Relaxed surfaces of NaGaSi2O6 (C2/c)

Miller indices refer to the conventional cell with roughly a = 9.6 Å, b = 8.7 Å, c = 5.3 Å, beta = 107.7°. A slab's termination, or an adsorbate's site, needn't be the most stable one. Unless it was free, the lattice is the bulk crystal's, which may come from another functional.

A (110) slab (4 Ga, 4 Na, 24 O and 8 Si atoms), relaxed in r2SCAN:
40
Lattice="5.2764 0 0 1.4561 6.2978 0 0 0 26.9794" pbc="T T F"
O 3.208 3.731 7.318
O 1.986 0.327 7.656
Ga 2.406 2.172 8.03
Si 3.381 5.075 8.227
O 0.762 2.787 8.528
Na 5.128 0.833 9.09
O 4.717 4.982 9.193
O 2.067 5.016 9.264
Si 6.023 4.048 9.534
O 3.301 2.115 9.65
Si 3.035 1.574 11.13
O 5.924 3.649 11.084
O 1.637 0.728 11.192
O 4.28 0.533 11.383
Na 3.937 4.772 11.529
Si 0.392 0.511 12.254
O 3.021 2.716 12.294
Ga 1.318 3.599 12.861
O 2.063 5.368 12.898
O 5.654 1.797 13.264
O 4.898 4.207 13.716
O 3.214 0.636 14.082
Ga 3.958 2.405 14.118
O 2.256 3.287 14.685
Si 4.885 5.493 14.726
Na 1.339 1.232 15.45
O 6.273 5.47 15.597
Si 2.241 4.43 15.849
O 3.639 5.275 15.787
O 4.629 2.355 15.895
O 1.976 3.888 17.329
Si 4.53 1.955 17.446
O 3.209 0.988 17.716
O 0.56 1.022 17.786
Na 5.424 5.171 17.889
O 4.515 3.217 18.451
Si 1.895 0.929 18.752
Ga 2.87 3.832 18.95
O 3.29 5.677 19.324
O 2.068 2.272 19.661

A (100) slab (6 Ga, 6 Na, 36 O and 12 Si atoms), relaxed in r2SCAN:
60
Lattice="5.2764 0 0 0 8.6959 0 0 0 28.488" pbc="T T F"
Na 4.247 7.139 7.476
O 2.308 3.464 8.296
O 4.927 5.341 8.443
O 2.177 6.619 8.446
O 0.593 0.02 8.673
O 3.289 0.1 8.725
Ga 1.455 4.966 8.691
O 4.511 2.327 9.1
Si 1.962 8.005 9.263
Si 4.62 0.754 9.417
Si 3.091 2.989 9.63
Si 4.772 5.336 10.09
O 3.591 4.293 10.504
O 0.957 4.792 10.526
O 2.279 2.009 10.618
O 4.474 6.753 10.741
O 1.846 7.984 10.881
O 4.605 0.637 11.027
Na 0.397 2.772 11.804
Na 2.646 6 11.907
Ga 2.835 0.817 12.018
Ga 0.142 7.84 12.003
O 1.12 0.667 13.004
O 3.703 8.015 13.027
O 3.508 2.09 13.249
O 0.839 6.589 13.23
O 1.904 4.217 13.27
O 4.543 4.455 13.279
Si 3.291 3.546 13.847
Si 0.651 5.125 13.836
Si 1.078 0.802 14.641
Si 3.717 7.919 14.652
O 2.464 0.131 15.218
O 0.86 2.258 15.239
O 5.102 8.589 15.209
O 3.529 6.455 15.258
O 3.249 3.681 15.484
O 0.666 5.029 15.461
Ga 1.534 3.531 16.47
Ga 4.226 5.204 16.485
Na 1.722 7.044 16.581
Na 3.971 1.576 16.684
O 5.04 3.711 17.461
O 2.523 5.059 17.607
O 5.171 6.291 17.747
O 2.089 2.339 17.87
O 0.778 0.055 17.984
O 3.411 8.252 17.962
Si 4.873 7.708 18.398
Si 1.278 1.359 18.858
Si 5.025 3.594 19.071
Si 2.407 5.038 19.225
O 5.134 2.021 19.388
O 1.079 4.248 19.763
O 3.776 4.328 19.815
Ga 2.914 8.078 19.797
O 2.191 6.425 20.042
O 4.718 7.703 20.045
O 2.06 0.884 20.192
Na 0.122 5.905 21.012

A (22-1) slab (8 Ga, 8 Na, 48 O and 16 Si atoms), relaxed in r2SCAN:
80
Lattice="6.4639 0 0 -1.7627 10.9227 0 0 0 27.7143" pbc="T T F"
O -0.485 4.282 7.523
O 3.849 8.66 8.175
Na -1.725 10.75 8.298
O 4.649 1.116 8.643
O -0.582 6.874 8.57
Ga 5.301 2.913 8.651
Si -0.115 5.304 8.747
O 0.528 2.19 8.987
O 3.085 3.308 9.16
Si 4.706 7.844 9.19
Na 1.756 8.026 9.205
O 1.415 5.453 9.296
Si 1.853 2.433 9.806
O 5.262 4.555 9.809
Ga 3.224 5.059 9.8
Si 4.027 0.62 10.053
O 2.432 0.931 10.105
O 3.743 6.863 10.147
O -0.947 8.904 10.211
O 2.433 10.032 10.608
O 4.705 1.7 11.154
O 1.508 3.06 11.305
O 3.352 4.845 11.724
Si -1.115 9.446 11.735
O 0.194 0.107 11.816
Na 5.605 4.051 11.953
O -0.716 6.478 12.056
Ga 3.868 6.721 12.212
O 1.921 7.337 12.163
Si 5.45 1 12.415
Ga 2.154 9.3 12.412
Si 2.231 3.93 12.492
O 4.1 8.653 12.47
O 0.266 9.445 12.543
Na 2.121 0.906 12.829
Si 0.664 6.532 12.835
O 1.122 4.968 13.071
O 4.335 0.159 13.217
O 6.083 2.17 13.337
O 2.794 2.964 13.624
O 3.711 6.274 14.091
O 0.422 7.068 14.377
O 2.169 9.079 14.498
O 5.382 4.27 14.643
Si 5.841 2.705 14.88
Na 4.384 8.331 14.885
O 2.404 0.585 15.244
Si 4.273 5.308 15.222
O 4.476 10.716 15.171
Si 1.055 8.238 15.299
Ga 2.588 10.861 15.302
Ga 2.637 2.517 15.502
O 4.584 1.901 15.551
O 0.757 2.759 15.658
Na 0.9 5.187 15.761
O -0.154 9.131 15.898
O 3.153 4.393 15.991
Si -0.607 10.714 15.979
O 4.997 6.177 16.409
O 1.799 7.538 16.56
O 2.309 10.129 17.107
O 0.988 0.334 17.504
O 2.762 2.375 17.567
O 4.072 8.307 17.609
Si 2.478 8.618 17.661
Ga 3.281 4.179 17.914
O 1.243 4.683 17.905
Si 4.651 6.805 17.908
O 5.089 3.785 18.418
Na 4.749 1.212 18.509
Si 1.798 1.394 18.524
O 3.419 5.93 18.554
O -0.488 7.048 18.727
Si 0.155 3.934 18.968
O 0.623 2.364 19.144
Ga 1.203 6.325 19.063
O 1.855 8.122 19.072
Na 0.003 9.411 19.417
O 2.655 0.578 19.54
O 0.525 4.956 20.191
